Relaxed surfaces of Pd3Pb3Bi4 (Cmcm)

Miller indices refer to the conventional cell with roughly a = 4.8 Å, b = 32.9 Å, c = 6.8 Å. A slab's termination, or an adsorbate's site, needn't be the most stable one. Unless it was free, the lattice is the bulk crystal's, which may come from another functional.

A (010) slab (8 Bi, 6 Pb and 6 Pd atoms), relaxed in r2SCAN with the first 9 atoms held:
20
Lattice="4.7413 0 0 0 6.7763 0 0 0 29.3435" pbc="T T F"
Bi 0 0.001 12.317
Bi 0 3.387 12.317
Pd 2.371 5.082 12.294
Pd 0 1.694 14.73
Bi 2.371 3.39 14.762
Bi 2.371 6.775 14.762
Bi 0 0.002 17.177
Bi 0 3.386 17.177
Pd 2.371 5.082 17.209
Pb 0 0.079 7.621
Pb 0 3.305 7.623
Pb 2.371 3.43 9.816
Pb 2.371 6.736 9.816
Pd 0 1.693 10.021
Bi 2.371 0.026 19.669
Pd 0 1.691 19.683
Bi 2.371 3.354 19.666
Pd 2.371 5.075 21.829
Pb 0 0.022 22.128
Pb 0 3.354 22.129

A (010) slab (16 Bi, 12 Pb and 12 Pd atoms), relaxed in r2SCAN with the first 18 atoms held:
40
Lattice="4.7413 0 0 0 13.5527 0 0 0 31.0075" pbc="T T F"
Bi 0 0.001 12.317
Bi 0 3.387 12.317
Pd 2.371 5.082 12.294
Bi 0 6.777 12.317
Bi 0 10.164 12.317
Pd 2.371 11.859 12.294
Pd 0 1.694 14.73
Pd 0 8.47 14.73
Bi 2.371 3.39 14.762
Bi 2.371 6.775 14.762
Bi 2.371 10.166 14.762
Bi 2.371 13.551 14.762
Bi 0 0.002 17.177
Bi 0 3.386 17.177
Pd 2.371 5.082 17.209
Bi 0 6.778 17.177
Bi 0 10.163 17.177
Pd 2.371 11.859 17.209
Pb 0 8.47 6.98
Pb 0 5.657 8.158
Pb 0 11.284 8.158
Pb 2.371 3.421 9.788
Pd 0 8.47 9.825
Pb 2.371 13.52 9.788
Pb 2.371 6.781 9.895
Pb 2.371 10.16 9.895
Pd 0 1.694 10.11
Bi 2.371 0.029 19.609
Bi 2.371 3.36 19.609
Pd 0 1.694 19.652
Bi 2.371 6.803 19.669
Pd 0 8.47 19.66
Bi 2.371 10.137 19.669
Pd 2.371 5.104 21.846
Pd 2.371 11.837 21.846
Pb 0 3.472 22.11
Pb 0 6.814 22.129
Pb 0 10.126 22.129
Pb 0 13.469 22.11
Pb 2.371 1.694 23.313

A (061) slab (24 Bi, 18 Pb and 18 Pd atoms), relaxed in r2SCAN:
60
Lattice="4.7413 0 0 -2.3707 26.2123 0 0 0 26.3519" pbc="T T F"
Bi 2.37 13.577 7.162
Pb -0.001 9.347 7.336
Pb 2.371 7.01 7.444
Bi 0.002 17.634 7.675
Pd 2.37 10.886 8.069
Bi 2.371 21.603 8.052
Pd 0 14.824 8.269
Pb 0.002 3.627 8.366
Bi 0.001 25.658 8.35
Pd 2.373 18.785 8.866
Pb 0 12.136 9.138
Pd 0.002 22.865 9.192
Pd 0.001 0.724 9.402
Pd 2.373 5.001 9.381
Bi 2.371 15.965 9.409
Bi 0.002 20.063 9.845
Pb 0.001 6.637 10.042
Pb 2.37 8.998 10.069
Bi 2.372 2.187 10.197
Bi 2.373 24.141 10.156
Pb 0.001 14.27 11.75
Pb 2.373 11.998 11.79
Bi 2.372 18.552 11.92
Bi 0.001 22.624 12.244
Bi -0.001 0.723 12.316
Bi 2.369 5.024 12.277
Pd 2.371 15.729 12.279
Pb -0.001 9.124 12.59
Pd 2.37 2.176 13.143
Pd 0.002 19.81 13.053
Pd 2.371 23.972 13.209
Pd -0.002 6.337 13.299
Pb 0.001 17.024 13.762
Bi 0.001 25.425 14.036
Bi -0.001 3.524 14.108
Pd 2.37 10.419 14.073
Bi 2.372 21.123 14.075
Bi 2.37 7.596 14.432
Pb -0.001 11.878 14.602
Pb 2.369 14.149 14.562
Bi 2.368 2.007 16.196
Bi 2.369 23.96 16.154
Pb 2.371 17.15 16.283
Pb -0.001 19.511 16.31
Bi -0.002 6.084 16.507
Bi 2.37 10.183 16.943
Pd 2.368 21.146 16.971
Pd -0.001 25.423 16.95
Pd -0.002 3.283 17.159
Pb 0 14.012 17.214
Pd 2.368 7.362 17.486
Bi -0.001 0.49 18.002
Pb -0.002 22.521 17.985
Pd 0 11.324 18.083
Bi 2.37 4.545 18.3
Pd 2.372 15.262 18.283
Bi -0.002 8.514 18.676
Pb 2.37 19.138 18.908
Pb 0.001 16.801 19.016
Bi 2.371 12.571 19.189

A (041) slab (16 Bi, 12 Pb and 12 Pd atoms), relaxed in r2SCAN with the first 16 atoms held:
40
Lattice="4.7413 0 0 -2.3707 21.3891 0 0 0 25.7868" pbc="T T F"
Pd 0 8.662 10.932
Bi 0 5.722 11.151
Bi 2.371 15.667 11.763
Pd 2.371 12.727 11.982
Bi 2.371 9.761 12.224
Pb 0 1.434 12.472
Pb 2.371 3.778 12.709
Pb 0 19.725 12.786
Pd 0 16.758 13.06
Bi 0 13.777 13.314
Bi 0 7.868 13.771
Pd 0 4.986 13.943
Pd 2.371 20.697 14.213
Bi 2.371 17.814 14.386
Bi 2.371 11.906 14.842
Pd 2.371 8.925 15.096
Pb 2.371 18.694 7.01
Pb 0 15.783 7.339
Pb 0 20.916 7.597
Pd 0 13.134 8.332
Bi 0 3.801 8.421
Pd 0 0.952 8.534
Pd 2.371 16.772 8.969
Bi 2.371 13.975 9.143
Bi 2.371 7.65 9.693
Pd 2.371 4.74 9.83
Pb 2.371 1.883 9.896
Pb 0 17.761 10.083
Pb 2.371 19.992 10.061
Bi 0 11.573 10.666
Pb 2.371 0.79 15.016
Pb 2.371 6.038 15.348
Pb 0 2.859 15.634
Bi 0 15.694 16.039
Pd 0 12.844 16.162
Bi 0 9.953 16.355
Bi 2.371 19.637 17.008
Pd 2.371 16.787 17.109
Bi 2.371 13.86 17.536
Bi 0 17.958 18.365

A (021) slab (16 Bi, 12 Pb and 12 Pd atoms), relaxed in r2SCAN:
40
Lattice="4.7413 0 0 -2.3707 17.8812 0 0 0 26.6518" pbc="T T F"
Bi 2.372 5.429 7.752
Pd -0.003 11.132 7.816
Pb 0 13.928 7.819
Pb 2.376 16.475 8.127
Bi -0.001 3.352 8.262
Bi 2.368 11.595 8.922
Pb 2.374 0.364 9.448
Pd 0.003 5.925 9.359
Bi 0.001 8.838 9.487
Pd 2.37 14.254 9.74
Pd 0.003 1.547 10.412
Bi 2.372 6.729 10.723
Pd 2.37 9.575 11.044
Pb 0 14.672 11.104
Bi 0 4.101 11.561
Pb 2.37 16.853 11.603
Bi 2.37 12.321 12.043
Pb 2.37 1.919 12.378
Bi 0 9.993 12.64
Pd 2.371 4.925 13.079
Pd 0 12.956 13.573
Bi 2.371 7.888 14.012
Pb 0.001 15.962 14.273
Bi 0.001 5.56 14.609
Pb 0.001 1.028 15.049
Bi 2.37 13.78 15.091
Pb 2.371 3.21 15.547
Pd 0.001 8.306 15.608
Bi -0.002 11.152 15.929
Pd 2.367 16.334 16.24
Pd 0.001 3.627 16.912
Bi 2.37 9.043 17.165
Pb -0.003 17.517 17.204
Pd 2.368 11.956 17.293
Bi 0.003 6.286 17.73
Bi 2.371 14.529 18.389
Pb -0.005 1.407 18.525
Pb 2.371 3.953 18.833
Pd 2.373 6.749 18.836
Bi -0.001 12.452 18.9
